Relaxed surfaces of Co28Al (I-43m)

Miller indices refer to the conventional cell with roughly a = 8.6 Å. A slab's termination, or an adsorbate's site, needn't be the most stable one. Unless it was free, the lattice is the bulk crystal's, which may come from another functional.

A (110) slab with H added as an adsorbate (2 Al, 56 Co and 1 H atoms, net moment 94.2 μB), relaxed in RPBE with the first 29 atoms held:
59
Lattice="7.5622 0 0 -2.5207 7.1297 0 0 0 25.1058" pbc="T T F"
Co 5.263 0.052 5.941
Co 3.955 3.526 5.893
Co 2.006 4.904 5.893
Co -1.705 4.98 5.941
Co 1.645 2.326 6.237
Co 6.257 2.339 6.268
Co 0.119 6.679 6.268
Co 0.234 0.331 6.497
Co 3.934 1.574 6.986
Co 0.173 4.234 6.986
Co 3.933 5.562 7.093
Co 5.939 0.715 8.25
Co 2.016 0.891 8.226
Co 0.169 2.197 8.226
Co 5.326 3.535 8.18
Al 2.546 3.6 8.246
Co -1.305 5.837 8.25
Co 1.558 6.2 8.18
Co 3.953 1.595 9.383
Co 0.186 4.258 9.383
Co 3.949 5.585 9.358
Co 0.212 0.3 9.972
Co 6.271 2.452 10.191
Co 0.222 6.73 10.191
Co 1.602 2.266 10.485
Co 3.957 3.535 10.513
Co 2.013 4.909 10.513
Co 5.255 0.139 10.678
Co -1.621 5.001 10.678
Co 3.417 1.435 11.93
Co 0.213 3.7 11.932
Co 7.057 1.344 12.093
Co 4.121 5.826 12.124
Co -1.086 7.101 12.092
Co 5.261 3.17 12.415
Co 1.232 6.014 12.416
Co 2.729 3.861 12.632
Co 5.228 0.693 13.218
Co -1.088 5.161 13.222
Co 1.428 2.019 13.262
Al 0.028 0.035 14.362
Co 3.74 2.275 14.362
Co 6.601 2.637 14.421
Co 0.895 4.286 14.369
Co 4.531 4.461 14.379
Co 2.68 5.765 14.385
Co 0.285 7.106 14.408
Co 1.415 1.989 15.528
Co 5.233 0.678 15.598
Co -1.113 5.135 15.611
Co 2.749 3.897 16.099
Co 5.155 3.118 16.332
Co 1.214 5.926 16.363
Co 4.167 5.904 16.364
Co 7.044 1.346 16.717
Co 3.356 1.413 16.676
Co 0.222 3.618 16.661
Co -1.107 7.073 16.748
H 0.427 7.058 17.54

A (110) slab with Cl added as an adsorbate (2 Al, 1 Cl and 56 Co atoms, net moment 94.6 μB), relaxed in RPBE with the first 29 atoms held:
59
Lattice="7.5622 0 0 -2.5207 7.1297 0 0 0 25.1058" pbc="T T F"
Co 5.263 0.052 5.941
Co 3.955 3.526 5.893
Co 2.006 4.904 5.893
Co -1.705 4.98 5.941
Co 1.645 2.326 6.237
Co 6.257 2.339 6.268
Co 0.119 6.679 6.268
Co 0.234 0.331 6.497
Co 3.934 1.574 6.986
Co 0.173 4.234 6.986
Co 3.933 5.562 7.093
Co 5.939 0.715 8.25
Co 2.016 0.891 8.226
Co 0.169 2.197 8.226
Co 5.326 3.535 8.18
Al 2.546 3.6 8.246
Co -1.305 5.837 8.25
Co 1.558 6.2 8.18
Co 3.953 1.595 9.383
Co 0.186 4.258 9.383
Co 3.949 5.585 9.358
Co 0.212 0.3 9.972
Co 6.271 2.452 10.191
Co 0.222 6.73 10.191
Co 1.602 2.266 10.485
Co 3.957 3.535 10.513
Co 2.013 4.909 10.513
Co 5.255 0.139 10.678
Co -1.621 5.001 10.678
Co 3.42 1.441 11.93
Co 0.219 3.705 11.93
Co 7.062 1.349 12.094
Co 4.124 5.832 12.12
Co -1.082 7.107 12.094
Co 5.268 3.176 12.415
Co 1.239 6.026 12.415
Co 2.734 3.867 12.634
Co 5.234 0.697 13.214
Co -1.088 5.166 13.214
Co 1.43 2.022 13.271
Co 3.74 2.279 14.343
Co 0.902 4.286 14.343
Al 0.022 0.031 14.386
Co 6.606 2.631 14.43
Co 4.544 4.471 14.393
Co 2.701 5.775 14.393
Co 0.279 7.105 14.43
Co 1.385 1.959 15.544
Co 5.254 0.7 15.596
Co -1.092 5.187 15.596
Co 2.743 3.88 16.091
Co 5.181 3.128 16.332
Co 1.222 5.928 16.332
Co 4.141 5.857 16.419
Co 3.358 1.418 16.623
Co 0.218 3.639 16.623
Co 7.002 1.395 16.853
Co -1.019 7.067 16.853
Cl 4.894 6.921 18.493

A (110) slab with Cl added as an adsorbate (2 Al, 1 Cl and 56 Co atoms, net moment 94.6 μB), relaxed in RPBE with the first 29 atoms held:
59
Lattice="7.5622 0 0 -2.5207 7.1297 0 0 0 25.1058" pbc="T T F"
Co 5.263 0.052 5.941
Co 3.955 3.526 5.893
Co 2.006 4.904 5.893
Co -1.705 4.98 5.941
Co 1.645 2.326 6.237
Co 6.257 2.339 6.268
Co 0.119 6.679 6.268
Co 0.234 0.331 6.497
Co 3.934 1.574 6.986
Co 0.173 4.234 6.986
Co 3.933 5.562 7.093
Co 5.939 0.715 8.25
Co 2.016 0.891 8.226
Co 0.169 2.197 8.226
Co 5.326 3.535 8.18
Al 2.546 3.6 8.246
Co -1.305 5.837 8.25
Co 1.558 6.2 8.18
Co 3.953 1.595 9.383
Co 0.186 4.258 9.383
Co 3.949 5.585 9.358
Co 0.212 0.3 9.972
Co 6.271 2.452 10.191
Co 0.222 6.73 10.191
Co 1.602 2.266 10.485
Co 3.957 3.535 10.513
Co 2.013 4.909 10.513
Co 5.255 0.139 10.678
Co -1.621 5.001 10.678
Co 3.422 1.439 11.923
Co 0.216 3.699 11.936
Co 7.059 1.346 12.093
Co 4.126 5.831 12.126
Co -1.079 7.104 12.094
Co 5.261 3.177 12.412
Co 1.236 6.023 12.42
Co 2.73 3.871 12.63
Co 5.227 0.699 13.218
Co -1.079 5.166 13.221
Co 1.438 2.02 13.259
Co 3.738 2.281 14.344
Al 0.035 0.038 14.362
Co 6.61 2.641 14.405
Co 0.906 4.283 14.366
Co 4.537 4.471 14.371
Co 2.68 5.775 14.398
Co 0.3 7.097 14.46
Co 1.442 1.969 15.525
Co 5.206 0.692 15.595
Co -1.102 5.167 15.609
Co 2.766 3.888 16.093
Co 5.174 3.14 16.314
Co 1.249 5.877 16.401
Co 4.182 5.909 16.36
Co 0.216 3.598 16.632
Co 7.042 1.344 16.684
Co 3.381 1.491 16.747
Co -1.135 7.082 16.826
Cl 0.522 7.063 18.469

A (110) slab (2 Al and 56 Co atoms, net moment 94.3 μB), relaxed in RPBE with the first 29 atoms held:
58
Lattice="7.5622 0 0 -2.5207 7.1297 0 0 0 25.1058" pbc="T T F"
Co 5.263 0.052 5.941
Co 3.955 3.526 5.893
Co 2.006 4.904 5.893
Co -1.705 4.98 5.941
Co 1.645 2.326 6.237
Co 6.257 2.339 6.268
Co 0.119 6.679 6.268
Co 0.234 0.331 6.497
Co 3.934 1.574 6.986
Co 0.173 4.234 6.986
Co 3.933 5.562 7.093
Co 5.939 0.715 8.25
Co 2.016 0.891 8.226
Co 0.169 2.197 8.226
Co 5.326 3.535 8.18
Al 2.546 3.6 8.246
Co -1.305 5.837 8.25
Co 1.558 6.2 8.18
Co 3.953 1.595 9.383
Co 0.186 4.258 9.383
Co 3.949 5.585 9.358
Co 0.212 0.3 9.972
Co 6.271 2.452 10.191
Co 0.222 6.73 10.191
Co 1.602 2.266 10.485
Co 3.957 3.535 10.513
Co 2.013 4.909 10.513
Co 5.255 0.139 10.678
Co -1.621 5.001 10.678
Co 3.422 1.437 11.927
Co 0.214 3.706 11.927
Co 7.055 1.346 12.093
Co 4.124 5.832 12.123
Co -1.083 7.1 12.093
Co 5.264 3.171 12.415
Co 1.235 6.02 12.415
Co 2.734 3.867 12.632
Co 5.229 0.698 13.223
Co 1.43 2.022 13.244
Co -1.085 5.162 13.223
Al 0.027 0.038 14.359
Co 3.739 2.279 14.354
Co 6.603 2.642 14.425
Co 0.902 4.285 14.354
Co 4.54 4.461 14.382
Co 2.693 5.767 14.382
Co 0.29 7.106 14.425
Co 1.412 1.997 15.51
Co 5.221 0.677 15.618
Co -1.102 5.148 15.618
Co 2.754 3.895 16.109
Co 5.166 3.121 16.336
Co 1.221 5.911 16.336
Co 4.169 5.895 16.37
Co 7.049 1.343 16.718
Co 3.34 1.424 16.659
Co 0.229 3.623 16.659
Co -1.084 7.094 16.718
